Relaxed structures: Rh(001) on SnO2-ended BaSnO3(001) (cubic perovskite structure)

The metal film is strained to fit the substrate, and the learned potential PET-MAD placed it. DFT then relaxed the substrate's upper half and the film's two nearest planes, with the rest of the film rigid.

The substrate's slab alone (8 Ba, 24 O and 8 Sn atoms), relaxed in r2SCAN+rVV10:
40
Lattice="8.2366 0 0 0 8.2366 0 0 0 25.1177" pbc="T T F"
O 2.059 2.059 5.5
O 6.178 2.059 5.5
O 2.059 6.178 5.5
O 6.178 6.178 5.5
Ba 0 0 5.596
Ba 4.118 0 5.596
Ba 0 4.118 5.596
Ba 4.118 4.118 5.596
O 2.059 0 7.537
O 6.177 0 7.537
O 0 2.059 7.537
Sn 2.059 2.059 7.537
O 4.118 2.059 7.537
Sn 6.177 2.059 7.537
O 2.059 4.118 7.537
O 6.177 4.118 7.537
O 0 6.177 7.537
Sn 2.059 6.177 7.537
O 4.118 6.177 7.537
Sn 6.177 6.177 7.537
O 2.059 2.059 9.612
O 6.177 2.059 9.612
O 2.059 6.177 9.612
O 6.177 6.177 9.612
Ba 0 0 9.661
Ba 4.118 0 9.661
Ba 0 4.118 9.661
Ba 4.118 4.118 9.661
Sn 2.059 2.058 11.629
Sn 6.177 2.058 11.629
Sn 2.059 6.177 11.629
Sn 6.177 6.177 11.629
O 2.059 -0.001 11.654
O 6.177 -0.001 11.654
O -0.001 2.058 11.654
O 4.118 2.058 11.654
O 2.059 4.117 11.654
O 6.177 4.117 11.654
O -0.001 6.176 11.654
O 4.118 6.176 11.654

The strained film alone (36 Rh atoms), relaxed in r2SCAN+rVV10:
36
Lattice="8.2366 0 0 0 8.2366 0 0 0 25.1177" pbc="T T F"
Rh 1.533 1.237 14.032
Rh 4.279 1.237 14.032
Rh 7.025 1.237 14.032
Rh 1.533 3.983 14.032
Rh 4.279 3.983 14.032
Rh 7.025 3.983 14.032
Rh 1.533 6.729 14.032
Rh 4.279 6.728 14.032
Rh 7.025 6.729 14.032
Rh 0.156 2.612 15.797
Rh 2.902 2.612 15.797
Rh 5.647 2.612 15.797
Rh 0.156 5.358 15.797
Rh 2.902 5.358 15.797
Rh 5.647 5.358 15.797
Rh 0.156 8.103 15.797
Rh 2.902 8.103 15.797
Rh 5.647 8.103 15.797
Rh 1.528 1.239 17.647
Rh 4.274 1.239 17.647
Rh 7.019 1.239 17.647
Rh 1.528 3.985 17.647
Rh 4.274 3.985 17.647
Rh 7.019 3.985 17.647
Rh 1.528 6.73 17.647
Rh 4.274 6.73 17.647
Rh 7.019 6.73 17.647
Rh 0.155 2.612 19.541
Rh 2.901 2.612 19.541
Rh 5.646 2.612 19.541
Rh 0.155 5.358 19.541
Rh 2.901 5.358 19.541
Rh 5.646 5.358 19.541
Rh 0.155 8.103 19.541
Rh 2.901 8.103 19.541
Rh 5.646 8.103 19.541
